Relaxed surfaces of SnP3 (R-3m)

Miller indices refer to the conventional cell with roughly a = 7.4 Å, c = 10.5 Å. A slab's termination, or an adsorbate's site, needn't be the most stable one. Unless it was free, the lattice is the bulk crystal's, which may come from another functional.

A (10-11) slab (18 P and 6 Sn atoms), relaxed in r2SCAN+rVV10:
24
Lattice="5.5369 0 0 -0.6127 5.5029 0 0 0 28.0459" pbc="T T F"
Sn 3.106 2.175 6.839
P 0.264 4.719 7.341
P 0.144 2.535 7.575
P 2.421 5.079 7.575
P 0.382 2.345 9.742
P 2.635 4.863 9.742
P 2.587 2.64 9.89
Sn -0.291 5.215 9.949
Sn 2.67 2.566 12.553
P -0.169 5.106 12.632
P -0.241 2.904 12.914
P 2.012 5.421 12.914
P -0.151 2.823 15.132
P 2.102 5.34 15.132
P 2.03 3.138 15.414
Sn 5.341 0.176 15.493
Sn 2.152 3.029 18.097
P 5.423 0.102 18.156
P 2.091 0.396 18.304
P 4.762 3.381 18.304
P 2.329 0.207 20.471
P 4.977 3.165 20.471
P 1.597 3.526 20.705
Sn 4.904 0.566 21.206

A (0001) slab (18 P and 6 Sn atoms), relaxed in r2SCAN+rVV10:
24
Lattice="7.3844 0 0 -3.6922 6.3951 0 0 0 23.0009" pbc="T T F"
Sn 0 0 7.162
P -1.706 3.278 7.514
P 1.706 3.278 7.514
P 0 6.234 7.514
P 0 2.311 8.572
P -1.691 5.239 8.572
P 1.691 5.239 8.572
Sn 3.692 2.132 8.802
Sn 0 4.263 10.709
P 2.013 1.162 10.961
P 5.371 1.162 10.961
P 3.692 4.07 10.961
P 3.692 0.193 12.04
P 2.013 3.101 12.04
P 5.371 3.101 12.04
Sn 0 0 12.292
Sn 3.692 2.132 14.199
P 0 1.952 14.429
P -2.002 5.419 14.429
P 2.002 5.419 14.429
P 1.706 0.985 15.487
P 5.678 0.985 15.487
P 3.692 4.425 15.487
Sn 0 4.263 15.839

A (21-34) slab (36 P and 12 Sn atoms), relaxed in r2SCAN+rVV10:
48
Lattice="5.5369 0 0 -1.2254 16.8734 0 0 0 26.8547" pbc="T T F"
Sn 3.304 1.286 7.572
P 0.338 1.364 8.135
P 0.594 3.535 8.372
Sn 3.13 6.382 8.571
P 2.761 3.67 8.742
P 0.141 6.4 9.518
P 0.288 8.564 9.891
P 0.582 0.549 10.144
P 2.458 8.71 10.226
P 2.771 0.754 10.25
Sn 2.564 11.382 10.55
P 2.991 2.892 10.824
Sn 0.067 3.06 10.998
P -0.375 11.654 11.125
P 0.327 5.638 11.585
P -0.256 13.803 11.567
P 2.529 5.769 11.812
P 1.927 14.052 11.838
P 2.654 7.935 12.28
Sn -0.273 8.234 12.546
Sn 1.991 16.523 12.656
P -0.939 16.821 13.003
P -0.11 10.798 13.133
P 2.098 11.005 13.27
P 0.375 2.094 13.585
P 2.583 2.3 13.722
P 2.187 13.152 13.852
Sn -0.743 13.449 14.199
Sn 2.746 4.865 14.309
P -0.18 5.164 14.575
P -0.055 7.329 15.043
P -0.679 15.92 15.016
P 2.147 7.461 15.269
P 1.504 16.17 15.288
P 2.848 1.444 15.73
Sn 2.406 10.039 15.857
P -0.518 10.207 16.031
Sn -0.091 1.717 16.305
P 0.015 4.389 16.629
P -0.297 12.345 16.605
P 1.891 12.55 16.71
P 2.185 4.534 16.963
P 2.332 6.698 17.337
P -0.288 9.429 18.113
Sn 4.881 6.717 18.284
P 1.88 9.563 18.483
P 2.135 11.735 18.72
Sn -0.83 11.813 19.283

A (12-35) slab (42 P and 14 Sn atoms), relaxed in r2SCAN+rVV10:
56
Lattice="5.5369 0 0 -0.6127 18.9065 0 0 0 27.9098" pbc="T T F"
Sn 3.52 0.503 7.394
P 0.522 0.555 7.954
P 0.782 2.555 8.802
Sn 2.739 12.096 9.136
P 2.965 2.527 9.152
P 0.137 18.045 9.59
P -0.24 12.201 9.732
P 2.333 18.169 9.825
Sn 3.178 5.076 10.108
P 0.001 14.213 10.548
P 2.185 14.166 10.843
P 3.195 1.193 10.909
P 0.205 5.028 10.864
Sn 0.283 1.324 11.174
P 0.018 10.822 11.414
P 2.203 10.999 11.601
P 0.35 6.992 11.851
Sn 2.614 16.567 11.927
P 2.53 7.126 12.195
P -0.316 16.683 12.414
P 0.464 3.641 12.545
P 2.669 3.805 12.701
P 2.436 12.925 12.693
Sn 5.068 12.998 12.967
P -0.162 18.683 13.398
Sn 2.63 9.304 13.649
P 2.044 18.731 13.69
P 2.774 5.699 13.876
P -0.3 9.52 14.034
P -0.183 15.394 14.22
Sn -0.157 5.915 14.261
P 2.023 15.442 14.511
Sn 2.942 2.22 14.942
P 0.038 2.294 15.217
P -0.195 11.414 15.209
P 2.009 11.578 15.364
P 2.176 17.442 15.495
P -0.056 8.092 15.715
Sn 4.784 17.558 15.982
P 2.124 8.227 16.058
P 0.27 4.22 16.308
P 2.455 4.397 16.495
Sn 2.191 13.895 16.736
P 2.268 10.19 17.046
P 4.816 14.025 17.001
P 0.288 1.053 17.067
P 2.472 1.006 17.362
Sn 4.833 10.142 17.802
P -0.472 15.956 18.085
P 2.713 3.018 18.177
P 1.723 16.08 18.32
Sn 5.271 3.123 18.774
P 5.045 12.692 18.757
P 1.691 12.664 19.108
P 1.951 14.664 19.955
Sn 4.49 14.716 20.516

A (10-14) slab (30 P and 10 Sn atoms), relaxed in r2SCAN+rVV10:
40
Lattice="7.3844 0 0 0 9.2296 0 0 0 25.7911" pbc="T T F"
P 1.694 2.672 7.258
P 5.69 2.672 7.258
P 0 3.959 7.826
Sn 3.692 4.198 8.018
Sn 3.692 8.873 8.072
P 0 9.13 8.321
P 1.69 1.217 8.916
P 5.694 1.217 8.916
P 1.985 6.109 9.675
P 5.399 6.109 9.675
P 3.692 7.388 10.288
Sn 0 3.068 10.387
Sn 0 7.647 10.437
P 3.692 3.411 10.661
P 1.973 4.658 11.329
P 5.411 4.658 11.329
P 1.667 0.14 12.024
P 5.717 0.14 12.024
P 0 1.473 12.619
Sn 3.692 1.717 12.776
Sn 3.692 6.397 13.015
P 0 6.64 13.173
P 1.667 7.973 13.767
P 5.717 7.973 13.767
P 1.973 3.455 14.462
P 5.411 3.455 14.462
P 3.692 4.702 15.13
Sn 0 0.466 15.354
Sn 0 5.046 15.404
P 3.692 0.725 15.504
P 1.985 2.005 16.116
P 5.399 2.005 16.116
P 1.69 6.896 16.875
P 5.694 6.896 16.875
P 0 8.213 17.47
Sn 3.692 8.47 17.719
Sn 3.692 3.916 17.773
P 0 4.154 17.965
P 1.694 5.441 18.533
P 5.69 5.441 18.533

A (13-41) slab (36 P and 12 Sn atoms), relaxed in r2SCAN+rVV10:
48
Lattice="8.2522 0 0 2.4817 11.5566 0 0 0 24.3476" pbc="T T F"
Sn 6.115 4.367 7.148
P 8.946 5.106 7.253
P 6.903 10.057 7.357
P 9.084 9.511 7.468
P 7.635 2.279 8.004
P 5.57 8.453 8.098
P 3.735 2.083 8.471
Sn 8.969 7.229 8.563
Sn 3.898 10.575 8.71
P 8.043 4.172 9.002
P 3.916 4.19 9.122
P 8.114 10.555 9.133
Sn 5.995 1.536 9.819
P 6.715 7.641 9.787
P 2.361 1.236 9.97
P 2.72 7.224 10.226
P 7.067 9.538 10.777
Sn 1.556 3.816 10.943
P 5.179 3.952 10.925
P 2.865 9.359 10.868
P 3.662 0.963 11.733
P 1.436 6.386 11.847
Sn 5.097 6.451 11.771
P 7.729 0.939 11.898
P 3.827 3.07 12.45
P 4.349 9.179 12.501
P 7.894 3.046 12.615
Sn 8.941 9.115 12.577
P 6.377 0.057 13.423
Sn 1.748 0.193 13.405
P 2.921 6.206 13.48
P 6.97 6.027 13.571
P 3.066 8.341 14.121
P 0.943 2.773 14.377
Sn 5.561 2.473 14.529
P 7.323 7.925 14.56
P 5.923 5.01 15.214
P 10.122 11.376 15.226
P 5.995 11.394 15.346
Sn 1.887 4.99 15.637
Sn 5.069 8.336 15.785
P 7.821 1.926 15.877
P 8.468 7.113 16.249
P 3.921 1.73 16.343
P 4.953 6.055 16.88
P 7.135 5.508 16.99
P 5.092 10.46 17.094
Sn 7.923 11.198 17.2

A (11-23) slab (30 P and 10 Sn atoms), relaxed in r2SCAN+rVV10:
40
Lattice="5.5369 0 0 -0.6127 11.8042 0 0 0 28.3993" pbc="T T F"
Sn 3.434 1.004 7.475
P 0.452 1.072 8
P 0.705 3.158 8.624
P 2.88 3.204 8.997
Sn 3.183 5.895 9.309
P 0.066 11.671 9.802
P 2.873 0.035 10.019
P 0.166 5.784 10.283
P 3.109 2.073 10.898
P 0.279 7.853 11.003
Sn 0.191 2.204 11.12
P 2.451 7.924 11.341
P 0.352 4.654 12.183
Sn 2.631 10.389 12.236
P 2.548 4.782 12.449
P -0.29 10.615 12.689
P 2.661 6.838 13.272
P 0.421 0.877 13.483
Sn -0.253 7.032 13.593
P 2.615 1.019 13.786
P -0.141 9.498 14.614
Sn 2.727 3.485 14.807
P 2.052 9.64 14.917
P -0.187 3.679 15.127
P 2.15 11.706 15.71
P -0.075 5.735 15.95
Sn 5.379 0.128 16.163
P 2.121 5.863 16.216
P 0.022 2.593 17.058
Sn 2.283 8.313 17.279
P 2.194 2.663 17.396
P 4.901 8.444 17.501
P 2.307 4.733 18.116
P -0.4 10.481 18.38
P 1.795 10.65 18.597
Sn 4.827 4.622 19.09
P 5.13 7.313 19.403
P 1.769 7.359 19.775
P 2.021 9.444 20.4
Sn 4.576 9.513 20.924
